Relaxed structures from a DFT study of CH3N(CH3)CH2CHN(CH)CH3 adsorbed on Al/Co-terminated CoAl(110)

They can include metastable forms and reference structures, such as a clean host or a free molecule. Learned potentials proposed many of the starting structures, and made any amorphous part.

A slab (Al32C6Co32H13N2), relaxed in rev-vdW-DF2 with the first 32 atoms held:
85
Lattice="9.8332 0 0 -3.2777 9.2708 0 0 0 25" pbc="T T F"
Al 0 0 6
Co 2.458 0 6
Al 4.917 0 6
Co 7.375 0 6
Co -0.819 2.318 6
Al 1.639 2.318 6
Co 4.097 2.318 6
Al 6.555 2.318 6
Al -1.639 4.635 6
Co 0.819 4.635 6
Al 3.278 4.635 6
Co 5.736 4.635 6
Co -2.458 6.953 6
Al 0 6.953 6
Co 2.458 6.953 6
Al 4.917 6.953 6
Co 0.819 1.159 8.007
Al 3.278 1.159 8.007
Co 5.736 1.159 8.007
Al 8.194 1.159 8.007
Al 0 3.477 8.007
Co 2.458 3.477 8.007
Al 4.917 3.477 8.007
Co 7.375 3.477 8.007
Co -0.819 5.794 8.007
Al 1.639 5.794 8.007
Co 4.097 5.794 8.007
Al 6.555 5.794 8.007
Al -1.639 8.112 8.007
Co 0.819 8.112 8.007
Al 3.278 8.112 8.007
Co 5.736 8.112 8.007
Co 2.441 0.017 10.004
Al 4.911 0.009 10.012
Co -0.806 2.303 9.999
Al 1.637 2.318 10.044
Co 4.087 2.324 9.993
Al 6.55 2.316 10.011
Al -1.631 4.631 10.006
Co 0.829 4.629 9.984
Co 5.716 4.645 9.998
Co 2.475 6.945 9.996
Al 0.002 6.953 10.008
Co 7.367 6.962 9.979
Co 4.114 9.262 9.983
Al 6.553 9.264 10.049
Al 3.285 4.646 10.064
Al 4.911 6.943 10.066
Co 5.727 1.169 11.945
Co 7.368 3.48 11.923
Co -0.812 5.792 11.934
Co 0.829 8.11 11.929
Co 2.449 3.475 11.965
Al 6.603 5.786 12.019
Al 3.26 8.159 12.032
Co 0.774 1.103 12.095
Al 3.272 1.148 12.133
Al 8.161 1.179 12.091
Al -0.018 3.479 12.096
Al 4.911 3.466 12.081
Al 1.625 5.796 12.06
Al -1.599 8.09 12.073
Co 5.744 8.097 12.06
Co 4.123 5.843 12.187
C 0.424 0.96 13.902
C 5.895 8.019 14.064
N 4.237 6.121 14.377
H 6.709 7.324 14.365
H 3.773 8.181 14.538
N 9.626 0.044 14.646
H 0.802 1.763 14.557
H 6.209 5.293 14.589
H 2.172 6.558 14.656
H 4.872 4.147 14.816
H 2.611 4.828 14.787
C 4.626 7.516 14.764
C 5.199 5.179 15.005
C 2.928 5.851 15.027
H 4.734 7.5 15.871
C 9.602 0.173 16.107
H 5.236 5.355 16.099
H 3.019 5.965 16.126
H 0.348 1.056 16.403
H 8.572 0.287 16.477
H 6.769 8.549 16.572

A slab (Al32C6Co32H13N2), relaxed in rev-vdW-DF2 with the first 32 atoms held:
85
Lattice="9.8332 0 0 -3.2777 9.2708 0 0 0 25" pbc="T T F"
Al 0 0 6
Co 2.458 0 6
Al 4.917 0 6
Co 7.375 0 6
Co -0.819 2.318 6
Al 1.639 2.318 6
Co 4.097 2.318 6
Al 6.555 2.318 6
Al -1.639 4.635 6
Co 0.819 4.635 6
Al 3.278 4.635 6
Co 5.736 4.635 6
Co -2.458 6.953 6
Al 0 6.953 6
Co 2.458 6.953 6
Al 4.917 6.953 6
Co 0.819 1.159 8.007
Al 3.278 1.159 8.007
Co 5.736 1.159 8.007
Al 8.194 1.159 8.007
Al 0 3.477 8.007
Co 2.458 3.477 8.007
Al 4.917 3.477 8.007
Co 7.375 3.477 8.007
Co -0.819 5.794 8.007
Al 1.639 5.794 8.007
Co 4.097 5.794 8.007
Al 6.555 5.794 8.007
Al -1.639 8.112 8.007
Co 0.819 8.112 8.007
Al 3.278 8.112 8.007
Co 5.736 8.112 8.007
Co 2.434 0.007 10.005
Co -0.798 2.306 9.989
Co 4.096 2.339 10.021
Al 6.555 2.32 10.007
Al -1.639 4.642 10.007
Co 0.836 4.626 9.995
Co 5.725 4.627 10.015
Co -2.458 6.958 9.993
Al -0.001 6.953 10.013
Co 2.46 6.952 9.988
Al 4.918 6.951 10.002
Al 1.634 9.267 10.009
Co 4.096 9.266 9.981
Al 6.552 9.265 10.035
Al 1.652 2.325 10.056
Al 3.282 4.631 10.053
Co 5.728 1.168 11.916
Co 7.371 3.48 11.912
Co -0.807 5.799 11.942
Co 4.112 5.832 11.934
Co 0.812 8.099 11.938
Co 5.708 8.086 11.935
Al 3.295 1.134 12.06
Co 0.836 1.173 12.073
Al 8.175 1.159 12.051
Al -0.033 3.493 12.064
Co 2.454 3.471 12.106
Al 1.64 5.8 12.092
Al 6.58 5.794 12.1
Al -1.645 8.107 12.137
Al 3.259 8.13 12.133
Al 4.924 3.489 12.358
C 0.64 1.548 13.869
C 2.331 3.335 14.133
H -0.087 0.983 14.479
N 4.82 3.5 14.543
H 2.134 4.342 14.543
H 4.009 5.467 14.522
H 3.722 1.72 14.576
N 1.207 2.496 14.621
H 6 1.763 14.785
C 3.571 2.777 14.859
H 6.897 3.3 14.859
H 5.736 5.364 14.934
C 4.76 4.879 15.073
C 5.966 2.796 15.159
C 0.683 2.832 15.946
H 0.175 3.81 15.898
H 3.443 2.802 15.965
H 4.51 4.861 16.152
H -0.04 2.069 16.263
H 5.871 2.799 16.262
H 1.49 2.895 16.69

A slab (Al32C6Co32H13N2), relaxed in rev-vdW-DF2 with the first 32 atoms held:
85
Lattice="9.8332 0 0 -3.2777 9.2708 0 0 0 25" pbc="T T F"
Al 0 0 6
Co 2.458 0 6
Al 4.917 0 6
Co 7.375 0 6
Co -0.819 2.318 6
Al 1.639 2.318 6
Co 4.097 2.318 6
Al 6.555 2.318 6
Al -1.639 4.635 6
Co 0.819 4.635 6
Al 3.278 4.635 6
Co 5.736 4.635 6
Co -2.458 6.953 6
Al 0 6.953 6
Co 2.458 6.953 6
Al 4.917 6.953 6
Co 0.819 1.159 8.007
Al 3.278 1.159 8.007
Co 5.736 1.159 8.007
Al 8.194 1.159 8.007
Al 0 3.477 8.007
Co 2.458 3.477 8.007
Al 4.917 3.477 8.007
Co 7.375 3.477 8.007
Co -0.819 5.794 8.007
Al 1.639 5.794 8.007
Co 4.097 5.794 8.007
Al 6.555 5.794 8.007
Al -1.639 8.112 8.007
Co 0.819 8.112 8.007
Al 3.278 8.112 8.007
Co 5.736 8.112 8.007
Co 7.359 0.015 9.999
Al 9.83 0.002 10.006
Al 1.635 2.322 10.011
Co 4.12 2.304 9.995
Al 6.558 2.322 10.044
Co 9.008 2.319 9.99
Al -1.637 4.636 10.003
Al 3.278 4.635 10.006
Co 5.74 4.634 9.989
Co 0.825 4.651 10.013
Co 2.436 6.947 10.018
Al 4.917 6.955 10.01
Co 7.373 6.95 9.983
Co -0.808 9.263 9.995
Al 0.003 6.95 10.055
Al 1.632 9.257 10.052
Co 0.811 1.146 11.933
Co 2.46 3.504 11.92
Co 7.396 3.516 11.944
Co -0.848 5.76 11.936
Co 4.083 5.785 11.917
Co 5.74 8.129 11.931
Co 5.703 1.116 12.081
Al 3.24 1.201 12.066
Al 8.194 1.169 12.107
Al 0.013 3.465 12.106
Al 4.919 3.479 12.102
Al 6.533 5.808 12.134
Al -1.655 8.104 12.069
Co 0.809 8.123 12.094
Al 3.3 8.099 12.055
Al 1.635 5.81 12.396
C 5.619 0.892 13.908
C 0.72 8.311 14.119
H -0.263 8.783 14.34
H 6.177 1.606 14.536
N 1.632 5.951 14.583
N 4.967 0.024 14.685
H -0.353 6.574 14.655
H 3.281 7.286 14.731
H 3.7 5.561 14.763
H 1.924 3.882 14.897
H 0.217 4.4 14.855
C 0.631 7.002 14.91
C 2.967 6.305 15.108
C 1.223 4.673 15.202
H 0.649 7.155 16.01
C 4.951 0.212 16.14
H 2.947 6.323 16.215
H 1.218 4.765 16.305
H 5.51 1.12 16.395
H 3.912 0.318 16.491
H 2.131 8.63 16.662

A slab (Al32C6Co32H13N2), relaxed in rev-vdW-DF2 with the first 32 atoms held:
85
Lattice="9.8332 0 0 -3.2777 9.2708 0 0 0 25" pbc="T T F"
Al 0 0 6
Co 2.458 0 6
Al 4.917 0 6
Co 7.375 0 6
Co -0.819 2.318 6
Al 1.639 2.318 6
Co 4.097 2.318 6
Al 6.555 2.318 6
Al -1.639 4.635 6
Co 0.819 4.635 6
Al 3.278 4.635 6
Co 5.736 4.635 6
Co -2.458 6.953 6
Al 0 6.953 6
Co 2.458 6.953 6
Al 4.917 6.953 6
Co 0.819 1.159 8.007
Al 3.278 1.159 8.007
Co 5.736 1.159 8.007
Al 8.194 1.159 8.007
Al 0 3.477 8.007
Co 2.458 3.477 8.007
Al 4.917 3.477 8.007
Co 7.375 3.477 8.007
Co -0.819 5.794 8.007
Al 1.639 5.794 8.007
Co 4.097 5.794 8.007
Al 6.555 5.794 8.007
Al -1.639 8.112 8.007
Co 0.819 8.112 8.007
Al 3.278 8.112 8.007
Co 5.736 8.112 8.007
Co 2.46 0.004 9.979
Co -0.794 2.293 10.012
Al 1.642 2.318 10.024
Co 4.105 2.331 9.972
Al 6.564 2.313 10.001
Co 0.802 4.644 10.004
Al 3.28 4.644 10.016
Co 5.735 4.627 9.982
Co -2.45 6.937 9.988
Co 2.433 6.977 10.007
Al 4.906 6.951 10.01
Al 1.645 9.269 10.043
Co 4.102 9.27 10.001
Al 6.552 9.269 10.034
Al -1.636 4.632 10.055
Al -0.007 6.946 10.065
Co 5.782 1.203 11.944
Co 7.35 3.418 11.938
Co 2.457 3.501 11.939
Co 4.096 5.81 11.949
Co 5.724 8.069 11.941
Al 3.353 1.189 11.983
Al -0.026 3.469 12.048
Al 6.534 5.759 12.043
Al -1.67 8.122 11.978
Co 0.892 1.157 12.099
Al 1.671 5.8 12.056
Co 0.743 8.11 12.074
Al 3.264 8.134 12.132
Al 8.227 1.132 12.161
Al 4.906 3.495 12.155
Co -0.809 5.788 12.152
C 1.799 1.224 13.735
C -0.074 8.422 13.971
H 1.56 2.109 14.343
N -0.837 6.011 14.332
N 2.741 0.495 14.399
H -2.091 7.693 14.383
H 0.924 8.299 14.418
H 6.926 5.616 14.641
H 1.282 6.126 14.596
H 7.986 4.183 14.713
C -1.048 7.445 14.659
H 0.58 4.5 14.787
C 7.902 5.244 14.984
C 0.42 5.568 14.986
H 4.511 1.221 15.266
C 3.455 1.05 15.547
H 3.01 2.01 15.836
H -0.982 7.562 15.765
H -1.872 5.363 16.084
H 0.349 5.732 16.08
H 3.419 0.352 16.398

A slab (Al32C6Co32H13N2), relaxed in rev-vdW-DF2 with the first 32 atoms held:
85
Lattice="9.8332 0 0 -3.2777 9.2708 0 0 0 25" pbc="T T F"
Al 0 0 6
Co 2.458 0 6
Al 4.917 0 6
Co 7.375 0 6
Co -0.819 2.318 6
Al 1.639 2.318 6
Co 4.097 2.318 6
Al 6.555 2.318 6
Al -1.639 4.635 6
Co 0.819 4.635 6
Al 3.278 4.635 6
Co 5.736 4.635 6
Co -2.458 6.953 6
Al 0 6.953 6
Co 2.458 6.953 6
Al 4.917 6.953 6
Co 0.819 1.159 8.007
Al 3.278 1.159 8.007
Co 5.736 1.159 8.007
Al 8.194 1.159 8.007
Al 0 3.477 8.007
Co 2.458 3.477 8.007
Al 4.917 3.477 8.007
Co 7.375 3.477 8.007
Co -0.819 5.794 8.007
Al 1.639 5.794 8.007
Co 4.097 5.794 8.007
Al 6.555 5.794 8.007
Al -1.639 8.112 8.007
Co 0.819 8.112 8.007
Al 3.278 8.112 8.007
Co 5.736 8.112 8.007
Al 4.924 0 10.038
Co 7.372 0.003 10
Al 1.63 2.315 9.988
Co 4.101 2.323 9.974
Al 6.556 2.319 10.004
Co 9.004 2.314 9.988
Al -1.633 4.634 10.048
Al 3.277 4.647 10.024
Co 5.744 4.635 9.984
Co 0.819 4.654 10.028
Co -2.443 6.939 9.993
Co 2.433 6.961 10.04
Al 4.916 6.959 9.999
Co -0.807 9.255 9.985
Al 6.548 9.269 10.016
Al 0.005 6.937 10.067
Co 0.83 1.174 11.923
Co 5.759 1.203 11.939
Co 2.435 3.444 11.903
Co 7.346 3.437 11.946
Co 4.126 5.832 11.92
Co 5.727 8.084 11.941
Al 3.285 1.173 12.025
Al -1.679 8.137 12.048
Al -0.028 3.464 12.06
Al 4.899 3.501 12.101
Co -0.777 5.803 12.105
Al 6.572 5.784 12.099
Co 0.802 8.095 12.072
Al 3.271 8.129 12.131
Al 8.213 1.136 12.152
Al 1.697 5.766 12.405
C 0.133 8.335 13.786
C -0.757 6.068 14.126
H 3.554 0.001 14.358
H 2.07 3.335 14.373
H -1.745 5.754 14.512
N -0.591 7.481 14.533
N 1.683 5.415 14.594
H -0.008 4.17 14.755
H 3.49 4.333 14.798
C 0.241 5.228 14.936
C 2.417 4.188 14.981
H 3.364 6.6 15.045
H 1.825 7.482 15.116
C 2.308 6.53 15.346
H -2.332 7.85 15.646
C -1.236 7.888 15.777
H 0.135 5.4 16.03
H -0.947 8.916 16.03
H 2.249 3.971 16.053
H 2.25 6.333 16.433
H -0.956 7.215 16.603
